Relaxed point defects in AsNO2F6 (C2/m)

Each is one defect in a periodic cell, named by the atoms that it adds and removes. Nearby atoms may have rearranged, and its site needn't be the most stable one. Unless it was free, the lattice is the bulk crystal's, which may come from another functional.

C in place of one N atom (As8CF48N7O16, charge +1), loosely relaxed in r2SCAN+rVV10:
80
Lattice="5.6458 -7.0617 5.2321 5.6458 7.0617 5.2321 -1.5793 0 10.5568" pbc="T T T"
N 2.778 -0.013 2.624
O 1.703 -0.074 2.98
F 2.455 2.307 3.928
F 2.711 -2.334 4.239
F 3.895 0.115 4.964
As 5.615 0.018 5.217
F 4.081 3.488 5.352
F 0.925 -0.206 5.53
F 4.597 -3.558 5.712
F 5.532 1.304 6.389
F 2.202 2.297 6.415
F 5.487 5.742 6.372
F 5.41 -5.949 6.527
F 5.343 -1.126 6.507
F 2.348 -2.361 6.605
C 5.195 -3.541 6.915
O 6.501 -3.51 6.9
O 6.28 3.538 7.546
O 3.128 0.056 7.557
N 5.164 3.524 7.745
N 2.051 0.029 7.909
N 8.421 0.002 7.86
O 4.687 -3.552 7.992
O 4.052 3.51 7.951
O 7.344 0.044 8.211
O 0.973 -0.004 8.257
F 8.163 -2.303 9.175
F 5.02 -5.96 9.342
F 4.972 -1.097 9.318
F 5.052 1.349 9.275
F 4.98 5.719 9.26
F 1.771 -2.293 9.351
F 1.509 2.349 9.364
F 8.308 2.363 9.437
F 6.277 -3.486 10.241
F 9.542 -0.036 10.205
F 3.115 0.212 10.289
F 6.188 3.566 10.343
As 7.986 -3.531 10.4
As 11.266 -0.027 10.451
As 4.844 0.123 10.521
F 3.519 3.492 10.474
As 4.839 6.932 10.528
As 1.652 -3.53 10.57
As 1.828 3.53 10.572
As 7.846 3.54 10.587
F 3.38 -3.55 10.746
F 0.12 0.039 10.805
F 6.576 0.121 10.768
F 7.908 -2.307 11.659
F 4.726 1.386 11.734
F 4.663 5.663 11.721
F 4.698 -6.005 11.801
F 1.533 -2.314 11.829
F 4.647 -1.06 11.788
F 1.692 2.328 11.781
F 7.962 2.335 11.798
O 5.47 -3.522 12.645
O 2.273 0.04 12.825
O 8.777 -0.037 12.799
N 4.393 -3.537 12.996
O 5.612 3.546 13.005
N 7.698 -0.027 13.146
N 4.516 3.533 13.288
O 3.332 -3.552 13.397
O 6.618 -0.012 13.49
O 3.417 3.519 13.563
F 4.306 1.153 14.485
F 4.263 5.912 14.467
F 7.207 -2.338 14.594
F 4.126 -1.303 14.628
F 7.392 2.305 14.568
F 4.187 -5.75 14.652
F 8.752 -0.128 15.531
F 5.557 3.549 15.638
F 5.408 -3.48 15.924
F 5.757 -0.115 16.039
F 7.389 -2.328 17.015
F 7.151 2.3 17.043
O 7.919 -0.031 18.066

C in place of one N atom (As8CF48N7O16, atomic moments summing to 0.9 μB), loosely relaxed in r2SCAN+rVV10:
80
Lattice="5.6458 -7.0617 5.2321 5.6458 7.0617 5.2321 -1.5793 0 10.5568" pbc="T T T"
N 2.774 0.039 2.602
O 1.691 0.078 2.932
F 2.489 -2.303 3.99
F 2.68 2.302 4.057
F 3.901 -0.022 4.989
As -0.774 0.007 5.3
As 2.54 3.527 5.284
F 4.054 -3.536 5.44
F 0.956 0.016 5.519
F 4.263 3.521 5.514
F 5.482 -5.823 6.424
F 5.476 -1.258 6.42
F 2.176 -2.308 6.452
F 5.472 1.19 6.467
F 2.362 2.303 6.519
F 5.471 5.858 6.456
O 6.321 3.53 7.509
O 3.164 -0.083 7.577
O 6.399 -3.53 7.657
N 8.424 -0.048 7.842
C 5.248 -3.535 7.872
N 2.081 -0.042 7.907
N 5.248 3.529 7.872
O 4.096 -3.539 8.086
O 7.341 -0.091 8.173
O 0.997 0.002 8.235
O 4.175 3.528 8.236
F 8.128 2.307 9.219
F 5.026 -5.811 9.319
F 1.768 -2.304 9.301
F 8.337 -2.308 9.295
F 5.019 -1.245 9.314
F 5.029 1.203 9.285
F 1.755 2.315 9.302
F 5.026 5.868 9.277
F 9.545 0.019 10.22
F 6.239 3.537 10.231
F 6.448 -3.528 10.299
F 3.138 0.002 10.31
As 4.868 -0.008 10.53
As 1.638 3.532 10.545
As 7.963 3.531 10.454
F 3.377 -3.537 10.706
F 3.369 3.532 10.733
F 0.133 -0.004 10.758
F 6.597 -0.021 10.753
F 7.813 2.305 11.678
F 4.722 5.831 11.75
F 4.71 -5.842 11.778
F 1.519 -2.315 11.766
F 8.018 -2.31 11.753
F 4.705 -1.222 11.774
F 4.725 1.225 11.756
F 1.505 2.3 11.768
O 5.545 -3.53 12.811
O 2.279 -0.003 12.831
O 8.806 0.086 12.8
O 5.553 3.531 12.843
N 4.463 -3.532 13.148
N 7.723 0.045 13.131
N 4.462 3.528 13.149
O 3.381 -3.534 13.484
O 6.64 0 13.461
O 3.372 3.525 13.455
F 4.217 -5.841 14.524
F 7.399 -2.302 14.542
F 4.213 -1.22 14.52
F 4.2 1.226 14.549
F 7.411 2.306 14.522
F 4.197 5.83 14.54
F 8.787 0.007 15.537
F 5.541 -3.527 15.592
F 5.549 3.528 15.566
As 4.051 -0.009 15.769
As 7.279 3.527 15.757
F 5.781 -0.012 15.991
F 7.152 -2.307 17.01
F 7.165 2.298 16.99
O 7.927 -0.002 18.068
As 9.694 0.002 20.994

C in place of one N atom (As16CF96N15O32, charge -1), loosely relaxed in r2SCAN+rVV10:
160
Lattice="8.0148 0 -10.6031 -4.8561 7.0617 -10.5104 4.8561 7.0617 10.5104" pbc="T T T"
F 2.533 5.82 -17.038
F 2.541 8.264 -17.017
F 0.646 7.041 -16.022
As 2.38 7.049 -15.8
F 4.114 7.038 -15.569
F 5.427 4.75 -14.646
F 2.225 5.818 -14.566
F 5.572 9.362 -14.558
F 2.223 8.258 -14.546
O 6.272 7.043 -13.564
O -0.16 7.08 -13.501
N -1.245 7.083 -13.172
N 5.193 7.062 -13.218
O 4.115 7.08 -12.872
O -2.329 7.08 -12.844
F 4.804 2.309 -11.88
F 4.805 4.761 -11.878
F 1.713 5.865 -11.793
F 1.704 8.313 -11.772
F 4.963 9.373 -11.79
F 4.963 11.814 -11.788
F 6.273 7.084 -10.864
F 2.944 3.535 -10.839
F -0.166 7.068 -10.759
F 3.09 10.592 -10.762
As 4.688 3.534 -10.626
As 4.82 10.593 -10.551
F 6.408 3.533 -10.484
As 1.565 7.078 -10.546
F -3.133 7.045 -10.318
F 3.293 7.091 -10.341
F 6.553 10.593 -10.35
F 7.842 1.205 -9.416
F 4.516 2.299 -9.414
F 4.518 4.767 -9.412
F 7.845 5.86 -9.415
F 7.852 8.303 -9.394
F 7.852 12.884 -9.392
F 1.424 5.84 -9.323
F 1.408 8.29 -9.301
F 4.687 9.364 -9.319
F 4.686 11.819 -9.317
O 5.564 6.942 -8.269
O 2.256 10.592 -8.255
O 8.697 10.593 -8.302
O 2.279 3.531 -8.236
O 8.757 3.528 -8.204
O -1.027 7.119 -8.219
C 7.616 3.53 -7.962
N 7.617 10.593 -7.96
N 1.196 3.531 -7.904
N 4.481 6.969 -7.941
N -2.112 7.154 -7.893
N 1.171 10.592 -7.928
O 6.475 3.533 -7.721
O 0.111 3.531 -7.577
O 3.396 7.005 -7.616
O -3.195 7.181 -7.565
O 0.088 10.592 -7.596
O 6.537 10.592 -7.618
F 4.13 2.298 -6.506
F -2.31 4.759 -6.513
F 4.13 4.761 -6.507
F 0.972 5.834 -6.536
F 7.399 5.857 -6.506
F 0.958 8.284 -6.515
F 7.389 8.301 -6.529
F 4.165 9.368 -6.536
F 4.165 11.82 -6.534
F -2.156 9.355 -6.42
F 8.694 10.592 -5.575
F 2.26 3.53 -5.497
F -0.913 7.036 -5.499
F 5.502 7.08 -5.514
F 2.282 10.594 -5.523
F 8.824 3.53 -5.442
As 10.427 10.592 -5.374
As 4 3.53 -5.286
As 0.816 7.047 -5.292
As 7.236 7.073 -5.29
As 4.012 10.593 -5.306
As -2.328 10.589 -5.206
F -0.713 3.53 -5.07
F 2.546 7.056 -5.076
F 8.97 7.085 -5.058
F 5.742 10.593 -5.077
F 5.717 3.53 -5.034
F -0.583 10.587 -4.994
F 0.673 5.812 -4.065
F 7.08 8.304 -4.057
F 3.861 9.37 -4.065
F 10.283 9.37 -4.137
F 3.861 11.815 -4.064
F 3.828 2.306 -4.042
F 3.828 4.754 -4.043
F 10.431 4.753 -4.047
F 7.078 5.863 -4.037
F 0.664 8.261 -4.046
O 11.127 7.079 -3.053
O 1.469 3.529 -2.975
O 7.924 3.533 -3.01
O 4.697 7.043 -2.989
O 1.485 10.593 -2.98
O 7.896 10.592 -3.035
N 6.839 3.533 -2.681
N 3.613 7.04 -2.66
N 10.048 7.061 -2.707
N 6.819 10.592 -2.684
N 0.387 3.529 -2.641
N 0.404 10.593 -2.638
O 8.97 7.043 -2.362
O -0.697 3.529 -2.312
O 5.756 3.533 -2.348
O 2.529 7.043 -2.331
O -0.673 10.593 -2.287
O 5.739 10.592 -2.341
F 0.148 1.198 -1.283
F 3.404 2.307 -1.284
F 3.404 4.755 -1.285
F 6.563 5.812 -1.262
F 0.15 5.865 -1.282
F 0.147 8.305 -1.264
F 6.571 8.261 -1.277
F 3.36 9.369 -1.255
F 3.36 11.816 -1.254
F 0.146 12.881 -1.262
F 11.127 7.039 -0.354
F 1.516 3.531 -0.292
F 4.692 7.054 -0.246
F 1.478 10.592 -0.242
As 3.234 3.532 -0.042
As 6.422 7.045 -0.034
As -0.008 7.075 -0.029
As 3.208 10.592 -0.015
F 4.973 3.532 0.172
F 8.151 7.034 0.172
F 1.726 7.082 0.192
F 4.937 10.591 0.204
F 3.101 2.3 1.18
F 3.1 4.764 1.179
F 6.267 5.831 1.21
F 6.282 8.281 1.192
F 3.055 9.366 1.214
F 3.055 11.817 1.216
O 10.418 7.181 2.239
O 3.832 7.006 2.292
N 2.747 6.97 2.619
N 9.335 7.153 2.568
O 1.664 6.941 2.95
O 8.25 7.117 2.894
F 5.811 5.84 3.991
F 5.824 8.29 3.974
F 2.546 9.366 3.995
F 2.703 4.762 4.091
F 3.938 7.086 5.009
As 5.667 7.075 5.216
F 7.397 7.067 5.433
F 5.525 8.309 6.444
F 5.516 5.86 6.46
As 4.845 7.051 10.482
